Relaxed crystal structures

CaSiTeO6 (P312), relaxed in HSE06:
{"group": "P312", "cell": {"a": 4.91, "c": 5.098}, "sites": [["Ca", "1a", 0, 0, 0], ["Si", "1d", "1/3", "2/3", 0.5], ["Te", "1f", "2/3", "1/3", 0.5], ["O", "6l", 0.0178, 0.3847, 0.7016]]}

SiO2 (Fd-3m), relaxed in HSE06:
{"group": "Fd-3m", "origin": 2, "cell": {"a": 7.398}, "sites": [["Si", "8a", 0.125, 0.125, 0.125], ["O", "16c", 0, 0, 0]]}
